Relaxed structures: amorphous SiO2/HfO2 with an oxide layer of 50% Sr and 50% U

Each slab has the added oxide between SiO2 below and HfO2 above. Learned potentials melted, quenched and relaxed it. DFT then relaxed only its middle, for up to 12 steps.

A slab (Hf24O112Si24Sr4U4), relaxed in r2SCAN:
168
Lattice="10.5 0 0 0 10.5 0 0 0 30" pbc="T T F"
O 7.79 6.24 5.345
O 10.41 6.859 5.336
O 4.939 6.402 5.397
O 6.233 4.165 5.571
O 9.533 4.225 5.676
O 2.525 7.428 5.72
O 0.733 9.463 5.707
O 2.498 0.951 5.886
Si 6.339 5.727 5.901
Si 9.263 5.832 5.928
O 10.414 1.648 5.992
O 7.831 2.153 5.967
O 5.089 1.95 6.129
Si 0.988 7.881 6.056
Si 1.001 0.464 6.333
Si 6.422 2.822 6.438
Si 9.294 2.764 6.401
Si 3.802 6.824 6.512
Si 3.625 1.691 6.797
O 2.949 3.075 7.284
O 3.467 5.588 7.546
O 6.349 5.993 7.507
O 4.55 7.909 7.477
O 9.305 6.053 7.552
O 0.857 7.606 7.658
O 0.977 0.293 7.939
O 1.061 4.887 7.895
O 3.947 0.714 8.031
O 9.174 3.035 8.025
O 6.599 3.22 8.025
O 7.126 8.416 7.982
Si 2.572 4.368 8.158
Si 5.906 7.375 8.213
Si 0.24 6.236 8.288
O 9.079 9.995 8.671
O 6.504 0.295 8.775
Si 7.905 3.385 9.002
Si 7.565 9.588 9.001
Si 0.061 10.409 9.207
Si 4.949 0.412 9.298
O 2.626 3.938 9.722
O 8.157 4.867 9.738
O 10.363 6.459 9.822
O 5.669 7.131 9.806
O 10.392 1.255 10.091
O 4.71 9.516 10.111
O 0.792 9.348 10.23
O 7.728 2.468 10.306
O 4.709 1.593 10.374
O 10.495 3.968 10.368
Si 9.51 5.257 10.534
O 7.29 9.062 10.521
Si 5.762 8.455 10.835
Si 1.53 3.912 10.91
Si 0.012 1.549 11.656
O 1.77 5.285 11.758
Si 1.019 9.245 11.845
Si 4.849 2.006 11.947
O 1.355 2.54 11.854
Si 7.688 2.674 11.937
O 9.609 5.73 12.086
O 4.204 3.443 12.171
O 5.532 7.984 12.31
O 0.163 0.079 12.413
O 6.426 1.752 12.379
O 9.206 2.151 12.378
Sr 5.514 5.517 12.444
O 0.693 7.758 12.373
O 7.511 4.128 12.547
O 2.479 9.562 12.453
Si 0.632 6.153 12.64
O 4.148 0.944 12.97
Si 3.034 0.005 13.646
Sr 2.486 3.591 14.117
O 0.784 5.506 14.064
O 1.896 0.95 14.397
O 8.351 0.622 14.617
O 4.989 4.47 14.633
Sr 8.975 4.751 14.586
U 10.195 0.684 15.007
O 8.088 7.307 14.982
O 10.307 9.258 14.991
O 3.662 9.848 14.973
O 10.319 2.574 15.093
Sr 6.166 10.118 15.141
O 6.237 2.095 15.732
O 3.422 2.484 16.117
O 10.127 6.303 16.287
U 5.355 3.593 16.355
U 9.178 7.886 16.446
Hf 2.934 0.662 16.537
O 8.004 9.549 16.906
O 0.908 0.248 17.021
O 7.624 4.376 16.95
O 4.365 5.074 17.106
O 4.672 0.015 17.264
O 7.733 6.898 17.687
O 2.708 0.994 18.701
O 5.573 3.341 18.65
U 7.964 5.183 18.692
O 9.796 8.819 18.72
O 9.803 3.715 18.864
O 2.491 6.248 18.878
O 9.863 6.24 18.868
Hf 7.845 9.88 18.936
O 2.505 3.707 18.957
O 6.031 8.752 18.962
O 2.609 9.048 18.979
O 6.024 5.863 19.141
Hf 0.885 10.277 19.055
Hf 4.149 5.005 19.165
Hf 4.458 10.19 19.218
O 9.273 0.813 19.278
O 6.487 0.768 19.426
Hf 0.923 5.021 19.362
Hf 2.628 2.292 20.373
Hf 5.951 2.421 20.389
Hf 9.692 2.42 20.38
Hf 2.593 7.627 20.426
Hf 9.709 7.594 20.435
O 0.915 1.207 20.505
O 7.976 6.343 20.533
Hf 6.059 7.448 20.46
O 4.317 1.175 20.648
O 7.818 3.35 20.71
O 4.26 6.437 20.677
O 0.884 6.412 20.845
O 7.958 8.913 20.793
O 0.852 3.692 20.932
O 4.322 3.723 20.883
O 4.375 8.907 20.92
O 0.807 8.981 20.852
O 2.605 2.524 22.545
O 6.103 2.523 22.545
O 9.603 2.523 22.547
O 2.602 7.774 22.547
O 6.104 7.774 22.549
O 9.603 7.774 22.549
O 2.607 5.049 22.738
O 6.103 5.048 22.742
O 9.604 5.047 22.745
O 2.605 10.299 22.741
O 6.106 10.298 22.741
O 9.603 10.298 22.746
Hf 0.855 3.935 23.029
Hf 4.355 3.934 23.03
Hf 7.853 3.935 23.03
Hf 0.854 9.184 23.033
Hf 4.354 9.186 23.03
Hf 7.854 9.184 23.035
Hf 2.606 1.271 24.128
Hf 6.105 1.269 24.129
Hf 9.604 1.27 24.13
Hf 2.606 6.519 24.129
Hf 6.104 6.519 24.131
Hf 9.605 6.519 24.131
O 0.855 2.561 24.5
O 4.354 2.563 24.502
O 7.85 2.562 24.501
O 0.854 7.809 24.503
O 4.35 7.813 24.5
O 7.854 7.812 24.506
O 0.855 0.122 24.556
O 4.356 0.123 24.555
O 7.853 0.122 24.56
O 0.857 5.37 24.554
O 4.355 5.372 24.558
O 7.853 5.373 24.555

A slab (Hf24O112Si24Sr4U4), relaxed in r2SCAN:
168
Lattice="10.5 0 0 0 10.5 0 0 0 30" pbc="T T F"
O 7.074 5.351 5.348
O 8.519 3.264 5.419
O 4.987 6.878 5.508
O 9.658 9.838 5.54
O 0.181 1.954 5.688
O 0.359 4.674 5.7
O 10.15 7.222 5.711
O 5.812 2.971 5.786
O 3.707 4.437 5.823
O 2.232 6.563 5.778
O 7.643 7.976 5.789
Si 7.146 3.866 6.017
Si 6.57 6.749 5.999
Si 9.993 3.36 6.111
Si 3.713 6.039 6.171
Si 9.18 8.419 6.215
Si 0.029 0.477 6.339
Si 0.732 6.16 6.28
O 3.584 1.677 6.431
Si 4.358 3.107 6.52
O 1.559 10.446 6.548
Si 2.772 0.63 7.39
O 7.267 3.893 7.641
O 6.54 6.491 7.587
O 9.819 3.483 7.722
O 9.779 0.637 7.784
O 3.912 6.239 7.775
O 9.44 8.628 7.835
O 0.684 6.24 7.91
O 3.672 9.899 7.991
O 4.418 3.445 8.09
O 2.139 1.494 8.618
Si 8.556 4.02 8.596
Si 5.299 6.483 8.599
O 8.817 5.601 8.919
Si 9.726 9.904 8.86
Si 10.31 6.205 9.284
O 5.245 7.963 9.294
Si 4.229 9.288 9.372
Si 4.474 3.865 9.639
O 5.436 5.263 9.706
O 0.588 10.189 9.738
O 8.454 9.913 9.845
O 8.432 3.122 9.925
O 4.974 0.065 10.028
Si 1.385 1.108 10.032
O 3.06 4.317 10.207
O 0.726 5.284 10.235
O 10.054 7.498 10.243
O 2.979 8.824 10.242
O 0.286 2.143 10.634
O 4.925 2.624 10.584
O 2.682 1.125 11.044
Si 4.322 1.164 11.043
Si 2.097 5.256 11.09
Si 9.279 2.522 11.209
O 2.963 6.616 11.446
Si 8.356 10.079 11.469
Sr 6.233 6.738 11.711
O 8.607 1.14 11.759
Si 3.031 8.261 11.791
Si 9.764 7.505 11.889
O 6.888 9.56 11.915
O 9.438 9.083 12.177
O 8.497 6.579 12.275
O 4.632 8.493 12.261
O 9.174 3.598 12.393
O 4.826 0.695 12.509
O 1.692 4.567 12.492
O 0.523 6.906 12.697
O 2.104 9.048 12.747
Si 5.559 9.757 12.899
O 6.436 4.824 13.184
Si 1.088 5.641 13.593
U 8.319 4.847 13.948
O 10.335 5.114 14.446
O 5.903 9.568 14.397
Sr 1.698 0.072 14.487
O 2.382 5.998 14.452
O 10.012 1.289 14.712
Sr 4.494 4.657 14.699
O 2.821 2.727 15.044
O 7.682 6.176 15.164
O 8.216 3.337 15.422
O 4.487 7.265 15.765
O 1.98 8.732 15.943
Sr 6.561 8.42 16.336
U 9.488 1.905 16.415
U 2.681 7.013 16.426
O 0.628 3.451 16.703
O 8.05 0.538 16.862
O 0.889 0.939 16.948
U 2.456 2.724 16.936
O 3.721 4.982 16.951
O 3.926 1.439 17.163
O 0.958 6.358 17.152
O 9.419 1.814 18.641
O 3.117 7.294 18.591
O 5.961 9.659 18.553
O 9.304 4.432 18.731
O 6.078 6.927 18.673
O 6.026 4.413 18.77
O 9.273 6.96 18.845
O 9.542 9.774 18.807
O 2.54 9.929 18.838
O 6.065 1.663 18.862
O 2.209 2.03 18.909
Hf 4.353 0.427 19.042
Hf 7.712 0.362 18.989
O 2.325 4.683 18.972
Hf 4.295 5.548 19.001
Hf 0.447 5.619 18.987
Hf 0.752 0.369 19.108
Hf 7.667 5.6 19.237
Hf 5.958 3.012 20.323
Hf 9.395 3.021 20.339
Hf 5.971 8.234 20.259
Hf 2.59 8.34 20.27
Hf 9.503 8.333 20.291
O 7.684 9.364 20.43
Hf 2.344 3.265 20.463
O 4.218 4.14 20.509
O 0.792 9.378 20.543
O 4.325 9.418 20.528
O 0.535 4.194 20.614
O 0.808 6.882 20.568
O 4.205 1.616 20.707
O 7.801 1.577 20.73
O 7.688 4.151 20.68
O 4.271 6.829 20.75
O 0.604 1.608 20.763
O 7.641 6.848 20.816
O 2.464 2.74 22.429
O 5.969 2.736 22.428
O 9.466 2.739 22.432
O 2.463 7.99 22.43
O 5.968 7.987 22.426
O 9.469 7.988 22.426
O 2.466 0.212 22.628
O 5.968 0.208 22.622
O 9.466 0.211 22.622
O 2.467 5.461 22.625
O 5.967 5.459 22.619
O 9.468 5.46 22.628
Hf 0.715 1.326 22.914
Hf 4.218 1.324 22.911
Hf 7.717 1.326 22.913
Hf 0.717 6.576 22.914
Hf 4.217 6.575 22.91
Hf 7.718 6.574 22.908
Hf 2.467 3.988 24.014
Hf 5.967 3.989 24.012
Hf 9.466 3.988 24.018
Hf 2.466 9.239 24.016
Hf 5.967 9.237 24.012
Hf 9.466 9.238 24.012
O 0.717 2.694 24.389
O 4.216 2.692 24.383
O 7.717 2.693 24.388
O 0.717 5.136 24.442
O 4.218 5.134 24.437
O 7.713 5.136 24.439
O 0.715 7.943 24.389
O 4.219 7.941 24.384
O 7.718 7.943 24.382
O 0.714 10.386 24.44
O 4.218 10.383 24.438
O 7.716 10.385 24.439

A slab (Hf24O112Si24Sr4U4), relaxed in r2SCAN:
168
Lattice="10.5 0 0 0 10.5 0 0 0 30" pbc="T T F"
O 1.726 0.815 5.365
O 8.563 4.352 5.419
O 8.873 7.211 5.498
O 9.904 9.843 5.486
O 4.494 1.259 5.564
O 7.326 1.817 5.689
O 9.898 2.016 5.723
O 2.766 3.223 5.746
Si 0.227 0.651 6.027
O 5.592 3.574 5.97
O 6.58 5.995 6.027
Si 2.967 1.622 6.057
Si 8.563 2.838 6.104
Si 8.208 5.837 6.075
Si 5.797 2.002 6.232
O 1.761 5.754 6.251
Si 9.53 8.482 6.314
Si 2.728 4.519 6.7
Si 5.654 4.928 6.836
O 0.451 7.987 6.868
O 4.114 5.325 6.961
Si 1.43 6.865 7.402
O 8.553 8.902 7.527
O 0.432 0.506 7.643
O 8.64 5.703 7.646
O 2.876 1.287 7.652
O 8.455 3.114 7.718
O 5.712 1.647 7.803
O 2.737 7.598 8.032
O 2.188 3.916 8.115
O 6.353 4.644 8.282
Si 7.969 4.474 8.492
Si 1.719 0.686 8.627
O 0.811 6.047 8.654
O 4.282 9.754 8.709
Si 5.389 0.448 8.867
O 6.681 10.021 8.945
Si 8.082 9.222 9.025
Si 3.086 8.729 9.15
Si 1.702 4.873 9.349
O 1.839 9.731 9.287
O 1.66 1.69 9.867
O 7.739 7.896 9.939
O 9.211 10.039 9.853
O 8.31 4.459 10.048
O 3.029 5.416 10.074
O 5.163 1.349 10.198
O 5.379 6.749 10.269
O 0.738 4.064 10.362
O 3.23 8.007 10.595
O 9.814 1.855 10.944
Si 0.761 2.538 10.88
Si 3.885 6.512 10.912
Si 6.655 7.376 11.034
Si 9.043 0.471 11.158
O 7.52 0.92 11.271
Si 6.14 1.722 11.428
O 6.484 3.32 11.539
Si 7.672 4.482 11.545
O 7.294 6.081 11.849
O 6.257 8.65 12.026
O 1.349 2.479 12.362
O 3.926 6.191 12.447
O 0.57 6.753 12.386
O 9.464 10.165 12.518
O 5.484 0.872 12.665
O 8.766 4.2 12.699
Si 5.907 9.832 13.129
U 9.976 6.011 13.633
Sr 2.852 7.673 13.839
Si 1.301 2.925 13.905
Si 8.823 9.592 13.921
O 4.611 9.469 14.013
O 7.276 10.083 14.002
O 5.831 3.321 14.079
O 0.955 4.497 14.108
O 8.914 7.965 14.16
O 2.844 2.59 14.363
O 1.99 10.19 14.719
O 0.153 2.145 14.776
Sr 8.143 3.063 15.03
O 8.82 5.458 15.039
U 4.453 4.074 15.075
O 0.742 7.028 15.213
O 9.636 10.118 15.244
U 3.536 0.497 15.334
O 3.462 5.711 15.29
O 5.868 7.411 15.345
O 4.94 1.553 15.886
O 6.15 4.772 16.164
Hf 0.229 0.934 16.408
U 7.054 6.603 16.417
Hf 10.142 8.185 16.413
O 2.149 1.55 16.742
O 3.577 3.714 16.911
O 3.619 9.605 16.948
O 8.189 8.404 17.028
Sr 1.877 5.607 17.15
O 9.109 1.822 17.221
O 0.75 9.576 17.209
O 8.256 5.561 17.473
O 0 7.039 17.969
Hf 2.914 2.587 18.477
Hf 2.517 9.306 18.543
O 1.27 3.66 18.601
O 6.484 7.129 18.591
O 6.643 0.219 18.734
O 2.292 7.341 18.908
O 1.728 0.66 19.002
Hf 8.061 1.735 18.981
O 7.122 3.607 19.008
Hf 7.681 8.904 19.065
O 9.149 10.335 19.351
O 3.966 4.303 19.487
Hf 7.832 5.7 19.462
O 4.391 1.8 19.688
O 8.831 7.524 19.943
O 3.99 9.36 19.89
Hf 0.397 7.075 20.03
O 9.615 5.184 20.081
O 9.587 2.21 20.163
Hf 5.535 3.519 20.332
Sr 4.321 6.849 20.297
Hf 5.391 0.156 20.389
Hf 0.305 0.441 20.389
Hf 0.46 3.76 20.421
O 1.027 8.992 20.615
O 6.671 9.085 20.825
O 6.724 1.825 20.874
O 6.442 5.364 20.86
O 1.508 5.53 20.874
O 1.521 2.073 20.968
O 0.173 0.216 22.513
O 5.422 0.217 22.519
O 0.175 3.716 22.512
O 5.425 3.716 22.518
O 0.173 7.217 22.514
O 5.423 7.218 22.518
O 2.701 0.217 22.713
O 7.95 0.218 22.716
O 2.704 3.717 22.712
O 7.952 3.717 22.715
O 2.702 7.216 22.712
O 7.95 7.22 22.716
Hf 1.59 1.967 22.996
Hf 6.839 1.968 23.004
Hf 1.591 5.465 22.997
Hf 6.84 5.468 23.002
Hf 1.589 8.966 22.997
Hf 6.837 8.968 23.006
Hf 4.173 0.216 24.103
Hf 9.426 0.216 24.1
Hf 4.176 3.715 24.102
Hf 9.428 3.717 24.1
Hf 4.173 7.215 24.103
Hf 9.426 7.217 24.1
O 0.221 1.968 24.468
O 3.028 1.967 24.526
O 5.47 1.966 24.475
O 8.281 1.968 24.529
O 0.222 5.465 24.468
O 3.03 5.467 24.526
O 5.47 5.466 24.473
O 8.282 5.469 24.528
O 0.221 8.967 24.471
O 3.028 8.967 24.524
O 5.469 8.967 24.478
O 8.281 8.969 24.529

A slab (Hf24O112Si24Sr4U4), relaxed in r2SCAN:
168
Lattice="10.5 0 0 0 10.5 0 0 0 30" pbc="T T F"
O 9.453 1.031 5.478
O 2.692 1.472 5.49
O 0.976 9.902 5.47
O 3.265 4.152 5.713
O 4.354 6.725 5.736
O 9.105 8.671 5.676
O 3.424 9.337 5.663
O 8.498 3.562 5.859
Si 9.963 10.041 5.989
O 0.69 3.065 6.108
O 5.934 4.643 6.148
Si 2.359 10.477 6.085
Si 2.338 2.895 6.24
O 8.193 6.123 6.203
Si 9.647 2.476 6.273
Si 4.397 5.188 6.351
Si 4.208 8.184 6.483
Si 7.524 4.675 6.588
Si 8.807 7.499 6.81
O 5.645 8.907 6.761
O 9.979 10.101 7.611
O 2.252 0.192 7.717
O 10.143 7.243 7.673
O 9.347 2.107 7.836
O 2.799 2.696 7.797
O 3.351 7.867 7.836
O 3.961 5.355 7.919
O 7.769 8.031 7.917
Si 6.704 9.219 7.946
O 7.481 0.161 7.963
O 7.533 4.379 8.174
Si 9.003 0.622 8.393
Si 2.952 1.328 8.662
Si 3.072 6.487 8.671
O 1.5 6.109 8.805
O 4.458 0.77 8.925
Si 0.159 6.939 9.165
O 5.871 9.108 9.31
Si 7.184 4.588 9.767
O 9.344 0.302 9.936
O 0.211 8.352 9.974
Si 4.933 10.178 10.033
O 2.201 1.419 10.092
O 0.589 3.464 10.15
O 5.731 3.959 10.195
O 9.926 5.878 10.156
O 3.598 6.75 10.182
O 7.148 6.102 10.309
O 8.448 3.764 10.451
O 3.65 9.409 10.643
Si 9.633 9.367 10.693
O 3.137 3.744 10.807
Si 9.902 4.379 10.76
Si 1.849 2.774 10.886
O 8.227 8.612 10.881
O 5.755 0.326 11.253
Si 3.791 7.907 11.31
Si 4.646 3.909 11.404
O 5.392 7.859 11.771
O 10.225 9.832 12.142
U 7.263 7.196 12.178
O 4.977 2.58 12.268
O 1.471 2.398 12.443
O 10.306 4.404 12.374
O 4.514 5.159 12.435
O 2.755 7.896 12.502
Si 5.74 1.185 12.605
O 7.305 4.734 12.596
O 8.952 6.889 12.824
O 7.278 1.518 13.024
Si 0.385 3.206 13.413
Sr 1.364 6.268 13.459
O 7.598 9.143 13.525
O 9.611 2.272 13.748
Sr 2.521 10.258 13.682
U 9.063 10.468 13.823
O 4.992 0.573 13.899
U 7.55 3.57 14.049
Si 4.852 5.451 14.046
O 6.014 6.597 14.072
O 5.389 3.978 14.588
O 0.236 10.361 14.646
O 1.008 3.94 14.684
O 3.501 5.888 14.816
O 8.408 4.896 15.082
O 3.353 8.699 15.324
O 2.908 1.758 15.418
Sr 5.851 8.954 15.384
O 8.276 0.06 15.678
Hf 4.847 2.017 15.715
O 7.143 2.453 15.674
O 1.122 6.965 15.77
U 2.881 7.236 16.578
Hf 1.736 2.777 16.73
Sr 10.119 5.162 16.683
O 5.44 0.46 16.837
O 10.143 2.565 16.819
O 4.851 7.373 17.035
Hf 8.459 1.541 17.068
O 4.497 3.256 17.143
O 1.983 4.586 17.591
O 2.207 8.617 17.924
O 1.976 1.772 18.312
O 6.966 2.19 18.447
O 8.542 0.365 18.598
O 6.361 5.38 18.702
O 0.327 6.113 18.672
O 6.85 8.817 18.712
Hf 5.741 0.132 18.85
Hf 5.377 3.51 18.913
Hf 5.431 7.337 19.073
O 3.471 6.734 19.308
O 10.354 8.838 19.317
O 4.397 9.224 19.513
O 4.547 1.599 19.555
Hf 2.099 5.205 19.62
O 8.962 3.774 19.744
Si 10.417 7.284 19.664
O 3.678 3.965 19.81
Hf 2.445 8.897 19.907
Hf 2.63 2.041 20.149
Hf 7.758 5.283 20.247
Hf 8.486 9.361 20.161
Hf 8.232 1.934 20.274
O 8.95 7.03 20.281
O 1.883 0.162 20.556
O 6.795 0.282 20.598
O 1.322 3.612 20.616
O 1.266 7.165 20.638
O 6.581 3.593 20.695
O 6.407 6.971 20.73
O 9.395 0.413 20.883
O 2.579 1.921 22.31
O 7.83 1.921 22.312
O 2.579 5.415 22.308
O 7.828 5.417 22.313
O 2.577 8.92 22.306
O 7.826 8.918 22.311
O 0.051 1.924 22.507
O 5.301 1.916 22.5
O 0.049 5.419 22.504
O 5.3 5.413 22.505
O 0.049 8.92 22.506
O 5.299 8.915 22.503
Hf 1.165 0.171 22.792
Hf 6.416 0.166 22.793
Hf 1.168 3.672 22.794
Hf 6.418 3.665 22.793
Hf 1.163 7.169 22.79
Hf 6.414 7.165 22.794
Hf 3.833 1.915 23.894
Hf 9.082 1.92 23.897
Hf 3.83 5.413 23.894
Hf 9.081 5.417 23.897
Hf 3.828 8.914 23.891
Hf 9.078 8.918 23.896
O 2.535 0.166 24.265
O 4.977 0.165 24.315
O 7.784 0.169 24.268
O 10.226 0.17 24.318
O 2.538 3.669 24.27
O 4.98 3.662 24.319
O 7.787 3.669 24.27
O 10.23 3.671 24.323
O 2.533 7.17 24.261
O 4.974 7.163 24.318
O 7.783 7.172 24.268
O 10.226 7.167 24.319

A slab (Hf24O112Si24Sr4U4), relaxed in r2SCAN:
168
Lattice="10.5 0 0 0 10.5 0 0 0 30" pbc="T T F"
O 9.097 1.572 5.302
O 8.231 4.339 5.391
O 7.171 6.848 5.392
O 8.261 9.441 5.448
O 0.413 10.182 5.691
Si 9.341 0.075 5.953
O 3.192 10.084 6.043
Si 8.939 3.014 6.094
O 5.529 4.785 6.063
Si 7.1 5.345 6.073
Si 7.196 8.347 6.08
O 5.653 8.899 6.098
O 5.599 0.946 6.276
O 2.897 3.779 6.515
O 10.487 3.394 6.605
Si 4.717 10.113 6.663
Si 1.708 10.411 6.675
O 1.726 1.472 7.114
O 7.702 2.66 7.118
Si 4.393 4.19 7.121
Si 1.526 3.075 7.179
Si 6.295 1.896 7.415
O 9.164 0.213 7.571
O 7.541 5.536 7.632
O 7.702 8.119 7.609
O 5.116 2.912 7.817
O 1.435 9.415 7.931
O 4.487 10.1 8.272
O 4.138 5.215 8.354
O 6.744 0.899 8.606
Si 7.386 6.855 8.576
O 1.603 3.578 8.712
Si 8.28 0.438 8.891
O 5.848 6.997 9.075
O 9.112 1.726 9.434
Si 1.469 9.085 9.527
Si 4.779 5.923 9.621
O 1.42 7.422 9.602
O 8.348 6.824 9.861
Si 4.365 10.21 9.873
O 2.959 9.468 10.177
O 8.065 9.959 10.163
O 4.301 1.29 10.346
Si 1.293 3.586 10.283
O 7.707 3.794 10.329
O 0.429 9.705 10.523
Si 8.929 2.748 10.64
O 5.31 4.774 10.641
O 3.769 6.749 10.569
O 10.252 3.663 10.703
O 1.951 4.99 10.734
O 5.561 9.501 10.721
Si 2.138 6.584 10.754
O 1.902 2.22 10.93
Si 6.686 4.388 11.405
Si 7.043 9.655 11.387
Si 8.302 6.88 11.491
Si 3.324 1.738 11.57
O 8.559 1.99 11.988
O 7.162 5.822 12.021
O 7.662 8.287 12.015
O 9.729 6.499 12.103
O 1.93 7.124 12.282
O 3.66 3.02 12.523
O 3.323 0.462 12.565
O 6.82 0.106 12.738
O 6.388 3.455 12.669
Sr 1.292 9.622 12.692
Sr 4.323 6.128 13.084
O 1.517 4.389 13.289
O 4.553 8.469 13.449
Hf 7.383 2.04 13.596
Si 2.734 3.381 13.835
U 0.521 6.178 13.827
U 4.805 10.177 14.153
O 9.425 2.175 14.323
O 10.472 8 14.261
O 9.398 5.258 14.612
O 5.557 1.411 14.656
O 2.18 2.13 14.668
O 3.772 4.321 14.682
O 2.427 6.588 14.94
O 3.062 10.166 15.203
O 7.404 3.235 15.371
U 9.434 3.382 15.805
O 1.053 4.642 15.794
O 5.688 9.3 15.947
Sr 9.046 8.988 16.132
Hf 2.2 1.182 16.503
U 2.751 5.205 16.467
O 8.572 0.782 16.594
O 0.399 2.302 16.82
O 0.921 9.86 16.795
Sr 5.494 2.851 16.986
O 3.038 3.297 16.973
O 4.6 5.763 17.071
O 0.323 7.181 17.061
O 4.021 0.752 17.323
O 2.939 8.108 17.315
Si 1.344 8.443 17.419
O 9.557 4.355 17.509
Hf 4.511 9.357 17.558
Si 8.336 0.714 18.168
O 6.792 1.253 18.488
O 1.732 1.502 18.634
O 1.556 4.93 18.647
O 6.872 4.875 18.701
O 5.897 8.12 18.676
O 8.374 9.635 18.689
Hf 0.279 2.987 18.826
Hf 5.283 6.032 19
Hf 0.052 6.322 19.034
O 1.019 8.267 19.041
O 9.275 1.706 19.072
O 4.26 4.385 19.484
O 3.619 9.729 19.558
O 8.786 6.936 19.683
O 9.796 4.521 19.968
Hf 7.379 8.407 20.017
O 4.465 1.783 20.16
O 3.703 6.76 20.163
Hf 2.646 1.102 20.308
Hf 6.297 1.448 20.383
Hf 2.655 4.893 20.407
Hf 7.897 4.941 20.375
Hf 2.48 8.37 20.44
O 1.602 3.047 20.72
O 1.218 6.51 20.826
O 6.526 6.545 20.806
O 6.851 3.251 20.934
O 6.562 10.024 20.911
O 1.474 10.09 20.992
O 2.619 1.349 22.537
O 7.871 1.357 22.544
O 7.871 4.847 22.544
O 2.621 4.853 22.538
O 2.62 8.351 22.542
O 7.87 8.351 22.543
O 0.092 1.351 22.733
O 5.343 1.353 22.733
O 0.093 4.853 22.735
O 5.343 4.851 22.736
O 0.092 8.352 22.736
O 5.344 8.351 22.737
Hf 1.207 3.102 23.019
Hf 6.46 3.102 23.029
Hf 1.208 6.603 23.025
Hf 6.457 6.6 23.026
Hf 1.208 10.102 23.023
Hf 6.458 10.103 23.024
Hf 3.871 1.35 24.122
Hf 9.123 1.351 24.127
Hf 3.871 4.849 24.125
Hf 9.123 4.85 24.128
Hf 3.872 8.35 24.126
Hf 9.122 8.351 24.127
O 2.577 3.102 24.492
O 7.828 3.104 24.507
O 10.271 3.1 24.548
O 2.577 6.602 24.5
O 7.828 6.603 24.499
O 2.577 10.105 24.497
O 5.018 10.101 24.548
O 7.828 10.105 24.497
O 5.019 3.099 24.551
O 5.019 6.6 24.551
O 10.27 6.601 24.55
O 10.27 10.102 24.551
